Relaxed structures from a DFT study of gaseous SnCl2(AsH3); name: (arsine)dichlorotin

They can include metastable forms and fragments. An ion may have rearranged or come apart. Learned potentials proposed many of the starting structures.

The neutral form of SnCl2(AsH3) (1 As, 2 Cl, 3 H and 1 Sn atoms, singlet), relaxed in ωB97X-D3(BJ):
7
pbc="F F F"
Sn 2.042 0.43 0.151
Cl 1.119 0.313 2.364
Cl 0.893 2.415 -0.555
As -0.495 -0.658 -0.435
H -1.092 -0.694 -1.816
H -0.956 -2.009 0.042
H -1.51 0.203 0.248

The cation of SnCl2(AsH3) (1 As, 2 Cl, 3 H and 1 Sn atoms, charge +1, doublet), relaxed in ωB97X-D3(BJ):
7
pbc="F F F"
Sn 1.638 0.577 0.162
Cl 1.507 0.414 2.436
Cl 1.022 2.641 -0.597
As -0.645 -0.704 -0.413
H -0.979 -0.785 -1.866
H -0.719 -2.113 0.071
H -1.824 -0.029 0.207

The anion of SnCl2(AsH3) (1 As, 2 Cl, 3 H and 1 Sn atoms, charge -1, doublet), relaxed in ωB97X-D3(BJ):
7
pbc="F F F"
Sn -1.986 0.267 1.235
Cl -0.332 1.976 1.928
Cl -2.319 1.109 -1.07
As 0.933 -1.346 -0.248
H 2.219 -1.325 -1.094
H 1.333 -0.114 0.529
H 0.153 -0.567 -1.281

The neutral form of SnCl(AsH3) (1 As, 1 Cl, 3 H and 1 Sn atoms, doublet), relaxed in ωB97X-D3(BJ):
6
pbc="F F F"
Sn 0.222 -0.118 -2.313
Cl -1.945 -0.848 -1.506
As 0.462 0.205 0.409
H -0.598 1.072 1.026
H 1.65 0.73 1.176
H 0.21 -1.041 1.209

The cation of SnCl(AsH3) (1 As, 1 Cl, 3 H and 1 Sn atoms, charge +1, singlet), relaxed in ωB97X-D3(BJ):
6
pbc="F F F"
Sn -0.021 -0.199 -2.27
Cl -2.062 -0.917 -1.47
As 0.502 0.229 0.445
H -0.499 1.158 1.056
H 1.797 0.742 0.992
H 0.282 -1.014 1.247

The anion of SnCl(AsH3) (1 As, 1 Cl, 3 H and 1 Sn atoms, charge -1, triplet), relaxed in ωB97X-D3(BJ):
6
pbc="F F F"
Sn -0.981 0.628 -2.78
Cl -0.94 -1.58 -1.572
As 0.845 -0.254 1.002
H 0.52 0.715 -0.114
H 1.146 0.863 2.006
H -0.591 -0.372 1.458
